Relaxed structures: P63/mmc C(0001) on P42/mnm SnO2(110)

17 cells of C(0001) on 4 of SnO2(110), with [5-4-10] along [001]; the film is strained by +0.2% and −3.2% in the plane and +0.1% along its normal. The learned potential PET-MAD placed the film on the substrate, for up to three pairs of terminations. DFT then relaxed up to 6 Å on each side of the interface, with the rest of the substrate held and the rest of the film rigid, and the same atoms of each slab alone.

The interface (C136O96Sn48), relaxed in r2SCAN+rVV10:
280
Lattice="6.4097 0 0 0 13.4405 0 0 0 46.08" pbc="T T F"
O 3.204 0 6.636
O 6.409 0 6.636
O 3.204 6.721 6.636
O 6.409 6.721 6.636
O 1.602 2.111 7.809
O 4.807 2.111 7.809
O 1.602 4.6 7.807
O 4.806 4.6 7.807
Sn 1.602 6.716 7.801
Sn 4.807 6.716 7.801
O 1.602 8.831 7.809
O 4.807 8.831 7.809
O 1.602 11.32 7.807
O 4.806 11.32 7.807
Sn 1.602 13.437 7.801
Sn 4.807 13.437 7.801
Sn 3.204 3.356 8.072
Sn 6.409 3.356 8.072
Sn 3.204 10.076 8.072
Sn 6.409 10.076 8.072
O 0.001 6.716 9.249
O 3.206 6.716 9.249
O 0.001 13.437 9.249
O 3.206 13.437 9.249
O -0.001 3.359 10.065
O 3.204 3.359 10.065
O -0.001 10.08 10.065
O 3.204 10.08 10.065
O 1.603 1.313 11.342
O 4.807 1.313 11.342
O 1.602 5.403 11.344
O 4.807 5.403 11.344
Sn 0 6.718 11.296
Sn 3.205 6.718 11.296
O 1.603 8.033 11.342
O 4.807 8.033 11.342
O 1.602 12.123 11.344
O 4.807 12.123 11.344
Sn 0 13.438 11.296
Sn 3.205 13.438 11.296
Sn 1.602 3.358 11.385
Sn 4.807 3.358 11.385
Sn 1.602 10.078 11.385
Sn 4.807 10.078 11.385
O 0 3.36 12.641
O 3.205 3.36 12.641
O 0 10.08 12.641
O 3.205 10.08 12.641
O 0 0 13.389
O 3.205 0 13.389
O 0 6.72 13.389
O 3.205 6.72 13.389
Sn 1.602 0 14.695
Sn 4.807 0 14.695
O 1.602 2.054 14.695
O 4.807 2.054 14.695
Sn 0 3.36 14.695
Sn 3.205 3.36 14.695
O 1.602 4.666 14.695
O 4.807 4.666 14.695
Sn 1.602 6.72 14.695
Sn 4.807 6.72 14.695
O 1.602 8.774 14.695
O 4.807 8.774 14.695
Sn 0 10.08 14.695
Sn 3.205 10.08 14.695
O 1.602 11.386 14.695
O 4.807 11.386 14.695
O 0 0 16.002
O 3.205 0 16.002
O 0 6.72 16.002
O 3.205 6.72 16.002
O 0 3.36 16.749
O 3.205 3.36 16.749
O 0 10.08 16.749
O 3.205 10.08 16.749
Sn 0 0 18.056
Sn 3.205 0 18.056
O 1.602 1.306 18.056
O 4.807 1.306 18.056
Sn 1.602 3.36 18.056
Sn 4.807 3.36 18.056
O 1.602 5.414 18.056
O 4.807 5.414 18.056
Sn 0 6.72 18.056
Sn 3.205 6.72 18.056
O 1.602 8.026 18.056
O 4.807 8.026 18.056
Sn 1.602 10.08 18.056
Sn 4.807 10.08 18.056
O 1.602 12.134 18.056
O 4.807 12.134 18.056
O 0 3.36 19.362
O 3.205 3.36 19.362
O 0 10.08 19.362
O 3.205 10.08 19.362
O 0 0 20.11
O 3.205 0 20.11
O 0 6.72 20.11
O 3.205 6.72 20.11
O 1.605 2.044 21.419
O 4.806 2.043 21.421
O 1.603 4.676 21.418
O 4.808 4.674 21.42
Sn 1.602 6.722 21.371
Sn 4.808 6.722 21.372
O 1.605 8.767 21.421
O 4.808 8.769 21.423
O 1.606 11.396 21.421
O 4.807 11.397 21.425
Sn 1.603 13.439 21.366
Sn 4.807 13.439 21.366
Sn 0.001 3.358 21.46
Sn 3.205 3.36 21.459
Sn 0.002 10.082 21.461
Sn 3.207 10.082 21.461
O 0.001 6.721 22.704
O 3.205 6.721 22.708
O 0 13.438 22.694
O 3.206 13.437 22.698
O 0.003 3.363 23.505
O 3.207 3.366 23.505
O 0.004 10.071 23.512
O 3.209 10.078 23.511
Sn 0.002 0 24.685
Sn 3.208 0 24.688
Sn 0.003 6.718 24.692
Sn 3.207 6.721 24.695
Sn 1.603 3.358 24.934
Sn 4.81 3.36 24.932
Sn 1.608 10.082 24.941
Sn 4.813 10.08 24.942
O 1.605 1.25 24.955
O 4.809 1.252 24.96
O 1.606 5.465 24.96
O 4.808 5.47 24.957
O 1.605 7.973 24.958
O 4.811 7.971 24.957
O 1.605 12.192 24.95
O 4.81 12.188 24.962
O 0 3.358 26.122
O 3.208 3.356 26.119
O 0.005 10.083 26.128
O 3.212 10.083 26.128
C 2.684 5.566 28.849
C 4.062 5.835 28.841
C 0.421 6.354 28.824
C 1.799 6.629 28.822
C 4.567 7.15 28.832
C 5.946 7.419 28.834
C 2.308 7.941 28.842
C 5.698 0.033 28.945
C 0.666 0.303 28.949
C 3.434 0.823 28.947
C 4.432 3.465 28.935
C 0.797 3.984 28.925
C 2.173 4.256 28.915
C 4.946 4.773 28.876
C 6.322 5.043 28.869
C 3.685 8.213 28.86
C 0.046 8.728 28.881
C 1.422 9.001 28.886
C 4.192 9.523 28.921
C 5.569 9.787 28.931
C 1.934 10.309 28.939
C 1.551 12.681 28.943
C 2.929 12.951 28.948
C 4.812 1.095 28.953
C 1.171 1.617 28.964
C 2.55 1.886 28.966
C 5.319 2.406 28.957
C 0.285 2.676 28.964
C 3.057 3.196 28.957
C 3.307 10.582 28.954
C 6.079 11.095 28.957
C 1.046 11.367 28.954
C 3.817 11.891 28.959
C 5.197 12.157 28.956
C 1.835 6.727 32.25
C 0.71 0.398 32.309
C 2.088 0.671 32.308
C 4.858 1.194 32.306
C 6.237 1.461 32.305
C 2.595 1.982 32.301
C 3.972 2.254 32.299
C 0.332 2.772 32.294
C 1.71 3.043 32.291
C 4.479 3.564 32.284
C 5.858 3.833 32.281
C 2.214 4.354 32.274
C 3.592 4.623 32.27
C 6.361 5.145 32.262
C 1.33 5.415 32.258
C 4.099 5.934 32.253
C 5.477 6.207 32.251
C 3.214 6.995 32.25
C 5.982 7.518 32.251
C 0.951 7.788 32.255
C 3.721 8.306 32.26
C 5.099 8.58 32.264
C 1.46 9.097 32.27
C 2.838 9.368 32.275
C 5.605 9.89 32.281
C 0.575 10.158 32.286
C 3.347 10.678 32.291
C 4.724 10.954 32.294
C 1.087 11.466 32.299
C 2.465 11.74 32.301
C 5.234 12.263 32.305
C 0.204 12.528 32.307
C 2.972 13.051 32.308
C 4.349 13.325 32.309
C 5.832 0.097 35.617
C 0.8 0.367 35.618
C 3.57 0.887 35.617
C 4.948 1.157 35.618
C 1.308 1.678 35.617
C 2.686 1.948 35.618
C 5.455 2.469 35.617
C 0.423 2.739 35.618
C 3.193 3.259 35.617
C 4.571 3.529 35.618
C 0.931 4.05 35.617
C 2.309 4.32 35.618
C 5.078 4.841 35.617
C 0.046 5.111 35.618
C 2.816 5.631 35.617
C 4.194 5.901 35.618
C 0.554 6.422 35.617
C 1.932 6.692 35.618
C 4.701 7.213 35.617
C 6.079 7.482 35.618
C 2.439 8.003 35.617
C 3.817 8.273 35.618
C 0.177 8.794 35.617
C 1.554 9.064 35.618
C 4.324 9.584 35.617
C 5.702 9.854 35.618
C 2.062 10.375 35.617
C 3.44 10.645 35.618
C 6.209 11.166 35.617
C 1.177 11.435 35.618
C 3.947 11.956 35.617
C 5.325 12.226 35.618
C 1.685 12.747 35.617
C 3.063 13.017 35.618
C 0.738 0.39 39.17
C 2.116 0.66 39.17
C 4.886 1.181 39.17
C 6.263 1.451 39.17
C 2.623 1.971 39.17
C 4.001 2.241 39.17
C 0.361 2.762 39.17
C 1.739 3.032 39.17
C 4.508 3.553 39.17
C 5.886 3.822 39.17
C 2.246 4.343 39.17
C 3.624 4.613 39.17
C 6.394 5.134 39.17
C 1.362 5.404 39.17
C 4.131 5.924 39.17
C 5.509 6.194 39.17
C 1.869 6.715 39.17
C 3.247 6.985 39.17
C 6.017 7.506 39.17
C 0.985 7.776 39.17
C 3.754 8.296 39.17
C 5.132 8.566 39.17
C 1.492 9.087 39.17
C 2.87 9.357 39.17
C 5.639 9.877 39.17
C 0.608 10.148 39.17
C 3.377 10.668 39.17
C 4.755 10.938 39.17
C 1.115 11.459 39.17
C 2.493 11.729 39.17
C 5.263 12.249 39.17
C 0.231 12.519 39.17
C 3 13.04 39.17
C 4.378 13.31 39.17

The strained slab of P63/mmc C(0001) alone (C136), relaxed in r2SCAN+rVV10:
136
Lattice="6.4097 0 0 0 13.4405 0 0 0 24" pbc="T T F"
C 4.882 1.171 7.05
C 5.384 2.483 7.05
C 3.126 3.277 7.05
C 4.505 3.547 7.05
C 0.864 4.066 7.05
C 2.242 4.339 7.05
C 5.008 4.858 7.049
C 6.388 5.126 7.05
C 2.745 5.65 7.049
C 4.124 5.917 7.05
C 0.48 6.439 7.049
C 1.86 6.709 7.049
C 4.627 7.227 7.049
C 6.005 7.499 7.05
C 2.363 8.022 7.049
C 3.744 8.288 7.049
C 0.103 8.809 7.048
C 1.48 9.084 7.05
C 4.246 9.6 7.049
C 1.99 10.392 7.049
C 3.369 10.666 7.05
C 6.139 11.177 7.049
C 5.26 12.241 7.049
C 1.614 12.765 7.05
C 2.994 13.034 7.05
C 5.767 0.11 7.051
C 0.734 0.389 7.051
C 3.502 0.903 7.051
C 1.24 1.699 7.05
C 2.621 1.966 7.051
C 0.353 2.757 7.051
C 5.627 9.868 7.05
C 1.108 11.454 7.051
C 3.88 11.974 7.051
C 0.631 0.424 10.409
C 2.01 0.696 10.409
C 4.78 1.214 10.409
C 6.159 1.487 10.409
C 2.517 2.006 10.409
C 3.896 2.275 10.409
C 0.255 2.798 10.408
C 1.634 3.067 10.409
C 4.403 3.586 10.408
C 5.781 3.859 10.409
C 2.141 4.377 10.408
C 3.52 4.647 10.409
C 6.289 5.169 10.408
C 1.259 5.438 10.409
C 4.025 5.959 10.408
C 5.404 6.228 10.409
C 1.764 6.749 10.408
C 3.143 7.021 10.409
C 5.911 7.539 10.408
C 0.88 7.81 10.409
C 3.65 8.332 10.407
C 5.029 8.601 10.408
C 1.383 9.121 10.408
C 2.763 9.39 10.409
C 5.532 9.912 10.408
C 0.502 10.184 10.409
C 3.27 10.7 10.409
C 4.649 10.974 10.409
C 1.009 11.494 10.408
C 2.389 11.763 10.409
C 5.155 12.284 10.408
C 0.125 12.554 10.409
C 2.892 13.075 10.408
C 4.271 13.345 10.409
C 5.758 0.122 13.731
C 0.726 0.392 13.731
C 3.496 0.913 13.731
C 4.873 1.183 13.731
C 1.233 1.703 13.731
C 2.611 1.973 13.731
C 5.381 2.494 13.731
C 0.349 2.764 13.731
C 3.119 3.285 13.731
C 4.497 3.554 13.731
C 0.856 4.075 13.731
C 2.234 4.345 13.731
C 5.004 4.866 13.731
C 6.382 5.136 13.731
C 2.742 5.656 13.731
C 4.12 5.926 13.731
C 0.479 6.447 13.731
C 1.857 6.717 13.731
C 4.627 7.238 13.731
C 6.005 7.508 13.731
C 2.365 8.028 13.731
C 3.742 8.298 13.731
C 0.102 8.819 13.731
C 1.48 9.089 13.731
C 4.25 9.61 13.731
C 5.628 9.879 13.731
C 1.988 10.4 13.731
C 3.365 10.67 13.731
C 6.135 11.191 13.731
C 1.103 11.461 13.731
C 3.873 11.981 13.731
C 5.251 12.251 13.731
C 1.611 12.772 13.731
C 2.988 13.042 13.731
C 0.664 0.415 17.284
C 2.042 0.685 17.284
C 4.811 1.206 17.284
C 6.189 1.476 17.284
C 2.549 1.996 17.284
C 3.927 2.267 17.284
C 0.287 2.787 17.284
C 1.665 3.057 17.284
C 4.434 3.578 17.284
C 5.812 3.848 17.284
C 2.172 4.368 17.284
C 3.55 4.638 17.284
C 6.319 5.159 17.284
C 1.287 5.429 17.284
C 4.057 5.95 17.284
C 5.435 6.22 17.284
C 1.795 6.74 17.284
C 3.173 7.01 17.284
C 5.942 7.531 17.284
C 0.91 7.801 17.284
C 3.68 8.322 17.284
C 5.058 8.592 17.284
C 1.418 9.112 17.284
C 2.796 9.382 17.284
C 5.565 9.903 17.284
C 0.533 10.173 17.284
C 3.303 10.693 17.284
C 4.681 10.963 17.284
C 1.041 11.484 17.284
C 2.419 11.754 17.284
C 5.188 12.275 17.284
C 0.156 12.545 17.284
C 2.926 13.065 17.284
C 4.304 13.335 17.284
